Relaxed point defects in Pb3Ta2Nb2O13 (Pmma)

Each is one defect in a periodic cell, named by the atoms that it adds and removes. Nearby atoms may have rearranged, and its site needn't be the most stable one. Unless it was free, the lattice is the bulk crystal's, which may come from another functional.

Tl in place of one Pb atom (Nb8O52Pb11Ta8Tl, charge -1), loosely relaxed in r2SCAN:
80
Lattice="7.4797 -7.4722 0 -7.4797 -7.4722 0 0 0 -10.5798" pbc="T T T"
Pb -7.44 -7.454 -10.504
Pb -3.774 -7.46 -10.504
O 1.871 -11.176 -10.001
O 1.872 -3.722 -9.947
O -0.485 -12.626 -9.302
O -3.306 -9.793 -9.263
O 4.148 -9.792 -9.26
O -3.257 -5.155 -9.3
O -0.38 -5.166 -9.261
O 4.127 -5.165 -9.263
O -0.42 -2.319 -9.257
O -0.39 -9.792 -9.248
O -5.608 -7.55 -8.991
O 1.867 -7.462 -8.943
O -1.867 -7.482 -8.713
O 5.598 -7.483 -8.712
Nb -1.866 -9.377 -7.895
Nb -1.861 -5.616 -7.904
Nb 5.608 -5.614 -7.907
Nb -1.885 -1.906 -7.898
Pb 1.847 -9.375 -7.8
Pb 1.876 -5.57 -7.796
Pb 1.86 -1.884 -7.805
Tl 1.877 -12.848 -7.67
O -1.875 -11.218 -7.358
O -1.87 -3.748 -7.36
O 4.142 -6.107 -6.653
O -0.522 -13.601 -6.604
O -3.294 -8.854 -6.636
O -0.435 -8.851 -6.634
O 4.176 -8.854 -6.632
O -3.213 -6.126 -6.598
O -0.408 -6.107 -6.645
O -0.448 -1.384 -6.636
O 1.871 -7.483 -5.959
O -5.609 -7.535 -5.931
Ta -3.75 -7.486 -5.3
Ta 0.001 -7.476 -5.293
Ta 3.739 -7.474 -5.297
Ta 0.005 -0.018 -5.303
O -1.864 -7.488 -4.612
O 5.604 -7.486 -4.614
O 0.444 -13.582 -3.954
O -4.176 -6.105 -3.952
O -4.159 -8.845 -3.922
O 0.449 -8.845 -3.95
O 3.295 -8.842 -3.948
O 0.443 -6.103 -3.948
O 3.306 -6.102 -3.946
O 0.429 -1.376 -3.93
O 1.873 -11.207 -3.198
O 1.874 -3.732 -3.211
Pb -1.868 -13.063 -2.808
Pb -1.873 -9.365 -2.789
Pb -1.885 -5.592 -2.809
Pb -1.875 -1.896 -2.789
Nb 1.868 -13.072 -2.692
Nb 1.873 -9.347 -2.674
Nb 1.871 -5.584 -2.685
Nb 1.869 -1.868 -2.666
O -5.606 -7.464 -1.861
O 1.875 -7.467 -1.861
O -1.856 -7.47 -1.671
O 5.586 -7.473 -1.67
O 0.408 -12.631 -1.334
O -4.159 -9.779 -1.314
O 0.387 -9.767 -1.337
O 3.346 -9.77 -1.333
O -4.146 -5.16 -1.334
O 0.409 -5.162 -1.328
O 3.332 -5.161 -1.329
O 0.418 -2.308 -1.316
O -1.875 -11.189 -0.666
O -1.86 -3.717 -0.666
Ta -3.736 -11.21 -0.004
Ta -0.003 -11.211 -0.012
Pb -0.011 -7.456 -0.011
Pb 3.742 -7.471 -0.007
Ta -3.732 -3.748 -0.012
Ta 0 -3.735 0.001

Tl in place of one Pb atom (Nb8O52Pb11Ta8Tl, charge +1), loosely relaxed in r2SCAN:
80
Lattice="7.4797 -7.4722 0 -7.4797 -7.4722 0 0 0 -10.5798" pbc="T T T"
Ta -0.001 -11.099 -10.577
Ta -0.002 -3.752 -10.579
Ta 3.752 -3.753 -10.561
Pb -0.022 -14.594 -10.544
Pb 3.723 -7.462 -10.485
O 1.864 -11.172 -10.005
O 1.864 -3.712 -9.936
O -0.455 -12.693 -9.367
O 4.157 -9.774 -9.276
O -5.952 -7.483 -9.265
O -0.405 -5.194 -9.272
O 4.124 -5.181 -9.259
O -3.273 -5.141 -9.285
O -3.314 -9.796 -9.244
O -0.387 -9.784 -9.236
O -0.382 -2.36 -9.221
O 5.744 -7.482 -8.865
O 1.909 -7.432 -8.939
O -1.886 -7.493 -8.695
Pb 1.625 -1.881 -7.963
Nb -1.868 -13.072 -7.881
Nb 5.572 -9.371 -7.915
Nb -1.911 -9.327 -7.881
Nb -1.874 -5.599 -7.908
Pb 1.824 -9.309 -7.726
Pb 1.877 -5.571 -7.731
Tl 1.836 -12.747 -7.628
O -1.795 -11.237 -7.427
O -1.879 -3.731 -7.364
O 4.197 -8.803 -6.669
O 4.163 -6.13 -6.676
O -0.526 -13.613 -6.589
O -3.279 -8.91 -6.57
O -0.438 -8.834 -6.638
O -3.241 -6.139 -6.604
O -0.423 -6.096 -6.644
O -0.443 -1.383 -6.642
O 1.877 -7.464 -5.96
O -5.617 -7.517 -5.943
Ta -3.76 -7.494 -5.323
Ta 0.001 -7.462 -5.287
Ta 3.768 -7.466 -5.251
Ta 0.004 -0.036 -5.29
O -1.873 -7.473 -4.603
O 5.606 -7.477 -4.556
O 3.265 -8.886 -4.007
O 3.29 -6.095 -3.959
O 0.432 -13.585 -3.934
O -4.189 -8.8 -3.877
O 0.441 -8.835 -3.943
O -4.191 -6.11 -3.939
O 0.437 -6.094 -3.933
O 0.421 -1.381 -3.907
O 1.86 -3.718 -3.178
O 1.792 -11.231 -3.131
Pb -1.829 -9.323 -2.823
Pb -1.831 -5.595 -2.848
Pb -1.666 -12.993 -2.745
Nb 1.907 -9.317 -2.691
Nb -5.576 -5.6 -2.7
Nb 1.888 -5.584 -2.673
Nb -5.586 -9.341 -2.637
Pb -1.644 -1.916 -2.637
O 1.885 -7.481 -1.875
O -5.722 -7.454 -1.736
O -1.901 -7.449 -1.647
O 0.362 -9.768 -1.351
O 5.971 -7.416 -1.388
O 0.343 -12.709 -1.277
O -4.178 -9.761 -1.281
O 3.33 -9.782 -1.339
O -4.148 -5.181 -1.321
O 0.403 -5.189 -1.313
O 3.316 -5.156 -1.314
O 0.357 -2.321 -1.329
O -1.881 -11.181 -0.661
O -1.866 -3.711 -0.664
Pb -3.769 -7.455 -0.059
Pb -0.007 -7.406 -0.004
Ta -3.745 -3.745 -0.016

Tl in place of one Pb atom (Nb8O52Pb11Ta8Tl, atomic moments summing to 0.9 μB), loosely relaxed in r2SCAN:
80
Lattice="7.4797 -7.4722 0 -7.4797 -7.4722 0 0 0 -10.5798" pbc="T T T"
Ta -0.003 -3.721 -10.579
Ta 3.746 -3.747 -10.565
Pb -0.002 -14.75 -10.513
Pb 3.725 -7.468 -10.521
O 1.861 -11.191 -10.006
O 1.861 -3.695 -9.942
O -0.484 -12.672 -9.336
O -3.305 -9.784 -9.261
O 4.149 -9.781 -9.265
O -0.399 -5.174 -9.276
O -3.267 -5.146 -9.293
O -0.389 -9.801 -9.237
O 4.114 -5.167 -9.25
O -0.388 -2.325 -9.224
O -5.781 -7.501 -9.097
O 1.889 -7.446 -8.929
O 5.638 -7.481 -8.764
O -1.872 -7.483 -8.707
Nb -1.868 -13.055 -7.878
Nb 5.558 -9.35 -7.901
Nb -1.899 -9.331 -7.897
Nb -1.86 -5.584 -7.907
Pb 1.689 -1.923 -7.887
Tl 1.859 -12.784 -7.656
Pb 1.811 -9.34 -7.743
Pb 1.895 -5.566 -7.747
O -1.842 -11.218 -7.379
O -1.872 -3.732 -7.365
O 4.149 -6.121 -6.659
O -0.523 -13.598 -6.591
O -3.281 -8.879 -6.602
O -0.432 -8.833 -6.641
O 4.18 -8.836 -6.631
O -3.231 -6.132 -6.612
O -0.416 -6.093 -6.643
O -0.448 -1.374 -6.638
O 1.873 -7.468 -5.96
O -5.616 -7.517 -5.94
Ta -3.753 -7.484 -5.322
Ta 0.002 -7.46 -5.287
Ta 3.76 -7.459 -5.252
Ta 0.007 -0.023 -5.294
O -1.87 -7.47 -4.607
O 5.608 -7.476 -4.577
O 3.263 -8.86 -3.976
O -4.189 -6.106 -3.952
O 0.434 -13.577 -3.938
O -4.175 -8.83 -3.917
O 0.434 -8.833 -3.938
O 0.431 -6.09 -3.935
O 3.286 -6.099 -3.946
O 0.425 -1.37 -3.915
O 1.832 -11.211 -3.162
O 1.866 -3.72 -3.194
Pb -1.709 -13 -2.765
Pb -1.813 -9.342 -2.812
Pb -1.844 -5.594 -2.833
Nb -5.572 -9.321 -2.652
Nb 1.898 -9.315 -2.671
Nb -5.583 -5.585 -2.698
Nb 1.879 -5.565 -2.673
Pb -1.69 -1.922 -2.698
O 1.868 -7.469 -1.86
O -5.631 -7.46 -1.815
O -1.865 -7.457 -1.659
O 5.811 -7.436 -1.53
O 0.363 -12.682 -1.311
O -4.175 -9.768 -1.293
O 0.357 -9.777 -1.348
O 3.322 -9.768 -1.32
O -4.146 -5.165 -1.327
O 0.396 -5.169 -1.315
O 3.305 -5.158 -1.303
O 0.367 -2.307 -1.343
O -1.886 -11.198 -0.663
O -1.867 -3.694 -0.659
Ta -0.005 -11.156 -0.003
Pb -3.759 -7.459 -0.017
Pb -0.005 -7.417 -0.005
Ta -3.743 -3.744 -0.011
